Relaxed point defects in ReTeSe (P-1)

Each is one defect in a periodic cell, named by the atoms that it adds and removes. Nearby atoms may have rearranged, and its site needn't be the most stable one. Unless it was free, the lattice is the bulk crystal's, which may come from another functional.

One interstitial H atom (HRe16Se16Te16, charge -1), loosely relaxed in r2SCAN+rVV10:
49
Lattice="-1.6324 7.5267 6.9572 -8.6087 -1.6049 -6.871 -8.4585 -4.5168 6.6536" pbc="T T T"
Te -9.415 -2.003 -4.819
Te -6.026 0.337 -2.102
Te -9.372 0.637 -1.877
Se -11.007 -2.462 -1.305
Re -14.76 -4.994 -0.241
Re -13.029 -1.356 -0.075
Re -11.329 1.027 -0.056
Re -4.521 1.077 -0.061
Re -6.201 -1.314 -0.041
Re -9.129 -1.187 -0.037
Re -7.448 1.208 -0.046
Re -9.617 4.66 0.077
Se -12.887 -3.709 1.041
Se -16.138 -3.527 1.228
Se -9.464 2.31 1.193
Se -2.646 2.358 1.22
Se -9.312 -3.476 1.261
Se -12.74 2.486 1.383
Se -5.899 2.548 1.401
Te -11.118 -0.807 1.777
Te -4.299 -0.735 1.79
Te -7.709 5.233 1.907
Te -14.456 -0.483 1.979
Te -7.64 -0.45 2.014
H -6.097 1.161 3.828
Te -11.052 1.855 4.704
Te -4.215 1.886 4.717
Te -10.986 -3.83 4.81
Te -7.52 2.142 4.896
Te -14.401 2.154 4.927
Se -12.797 -1.133 5.303
Se -5.971 -1.07 5.337
Se -16.056 -0.955 5.493
Se -9.225 -0.901 5.539
Se -9.374 4.852 5.466
Se -2.563 4.92 5.503
Se -5.812 5.118 5.675
Re -9.082 -3.257 6.643
Re -11.25 0.196 6.767
Re -14.18 0.332 6.769
Re -7.344 0.372 6.816
Re -9.585 2.576 6.77
Re -12.501 2.716 6.758
Re -5.674 2.752 6.772
Re -3.94 6.399 6.962
Se -7.688 3.849 8.016
Te -9.349 0.766 8.618
Te -12.679 1.063 8.82
Te -9.283 3.407 11.542

One interstitial H atom (HRe16Se16Te16, atomic moments summing to 0.9 μB), loosely relaxed in r2SCAN+rVV10:
49
Lattice="-1.6324 7.5267 6.9572 -8.6087 -1.6049 -6.871 -8.4585 -4.5168 6.6536" pbc="T T T"
Te -9.395 -2.006 -4.819
Te -5.993 0.345 -2.108
Te -9.323 0.634 -1.89
Se -11.015 -2.43 -1.285
Re -14.731 -4.99 -0.228
Re -6.18 -1.313 -0.051
Re -11.335 1.017 -0.121
Re -4.496 1.074 -0.06
Re -7.427 1.206 -0.051
Re -13.019 -1.371 0
Re -9.114 -1.175 -0.033
Re -9.591 4.666 0.083
Se -12.854 -3.728 1.076
Se -16.115 -3.528 1.238
Se -9.455 2.297 1.18
Se -2.623 2.356 1.219
Se -9.286 -3.476 1.259
Se -12.702 2.477 1.363
Se -5.88 2.538 1.404
Te -11.084 -0.773 1.778
Te -4.278 -0.747 1.782
Te -7.688 5.23 1.914
Te -14.464 -0.474 2.016
Te -7.604 -0.451 2.008
H -4.176 3.566 3.842
Te -4.195 1.995 4.616
Te -11.045 1.853 4.701
Te -10.956 -3.823 4.813
Te -14.378 2.154 4.936
Te -7.553 2.175 4.957
Se -12.777 -1.132 5.312
Se -5.925 -1.05 5.353
Se -16.029 -0.947 5.5
Se -9.199 -0.9 5.537
Se -9.37 4.881 5.455
Se -2.524 4.933 5.507
Se -5.789 5.111 5.683
Re -9.055 -3.257 6.651
Re -9.542 2.582 6.748
Re -11.229 0.202 6.767
Re -14.154 0.334 6.781
Re -7.327 0.38 6.827
Re -12.473 2.722 6.759
Re -5.636 2.746 6.768
Re -3.914 6.398 6.96
Se -7.658 3.854 8.016
Te -9.33 0.768 8.6
Te -12.655 1.074 8.827
Te -9.252 3.416 11.552

One interstitial H atom (HRe32Se32Te32, charge +1), relaxed in r2SCAN+rVV10:
97
Lattice="-11.8725 1.455 6.7726 -6.8261 -12.0435 -0.3036 3.5633 3.1098 13.6764" pbc="T T T"
Se -5.903 -9.446 1.147
Se -2.484 -3.421 1.303
Te -4.227 -6.4 1.909
Te -0.808 -0.392 2.056
Te -11.047 -10.161 4.433
Te -14.385 -9.87 4.648
Te -7.65 -4.129 4.594
Te -7.558 -9.8 4.698
Te -10.972 -3.826 4.812
Te -4.146 -3.783 4.848
Se -9.384 -7.113 5.194
Se -5.971 -1.1 5.346
Se -12.629 -6.913 5.367
Se -5.814 -6.875 5.426
Se -9.229 -0.907 5.537
Se -2.395 -0.859 5.572
Re -16.405 -9.476 6.434
Re -9.556 -9.415 6.487
Re -12.468 -9.297 6.49
Re -5.667 -9.228 6.543
Re -14.669 -5.792 6.612
Re -12.972 -3.431 6.601
Re -6.144 -3.394 6.639
Re -7.839 -5.779 6.657
Re -10.769 -5.642 6.668
Re -3.945 -5.596 6.706
Re -9.078 -3.26 6.654
Re -2.248 -3.212 6.688
Re -11.254 0.194 6.766
Re -4.419 0.234 6.802
Re -7.356 0.369 6.815
Re -0.53 0.426 6.856
Se -14.512 -8.168 7.537
Se -7.687 -8.134 7.772
Se -11.103 -2.158 7.882
Se -4.27 -2.115 7.917
Se -10.932 -7.946 7.954
Se -4.115 -7.894 8.002
Se -7.526 -1.928 8.113
Se -0.698 -1.876 8.147
Te -12.761 -5.243 8.456
Te -5.94 -5.208 8.498
Te -9.359 0.757 8.602
Te -2.52 0.81 8.645
Te -9.264 -4.91 8.718
Te -2.437 -4.863 8.748
Te -5.841 1.092 8.862
Te 0.974 1.158 8.903
H -14.541 -8.282 9.03
Te -16.113 -8.645 11.267
Te -9.287 -8.588 11.28
Te -12.695 -2.622 11.4
Te -5.872 -2.568 11.432
Te -12.612 -8.293 11.515
Te -5.789 -8.242 11.53
Te -9.194 -2.271 11.654
Te -2.375 -2.216 11.681
Se -14.436 -5.611 12.007
Se -7.61 -5.555 12.032
Se -10.86 -5.369 12.23
Se -11.02 0.411 12.156
Se -4.199 0.467 12.186
Se -4.038 -5.317 12.255
Se -7.448 0.651 12.383
Se -0.625 0.708 12.408
Re -14.605 -7.909 13.306
Re -7.778 -7.857 13.323
Re -10.709 -7.722 13.343
Re -3.885 -7.673 13.368
Re -11.189 -1.887 13.445
Re -12.884 -4.273 13.461
Re -6.057 -4.222 13.491
Re -8.989 -4.089 13.508
Re -2.163 -4.033 13.535
Re -4.363 -1.836 13.476
Re -7.295 -1.704 13.495
Re -0.474 -1.645 13.521
Re -9.471 1.744 13.619
Re -2.646 1.802 13.643
Re -5.578 1.93 13.665
Re 1.249 1.985 13.688
Se -12.732 -6.627 14.58
Se -5.907 -6.579 14.602
Se -9.32 -0.609 14.73
Se -9.157 -6.389 14.8
Se -2.495 -0.552 14.755
Se -5.745 -0.369 14.953
Te -10.984 -3.703 15.3
Te -4.162 -3.652 15.333
Te -7.572 2.313 15.459
Te -0.747 2.371 15.482
Te -7.483 -3.357 15.552
Te -4.069 2.667 15.706
Te -14.345 -7.092 18.07
Te -10.917 -1.041 18.227
Se -12.666 -4.033 18.821
Se -9.243 1.973 18.985
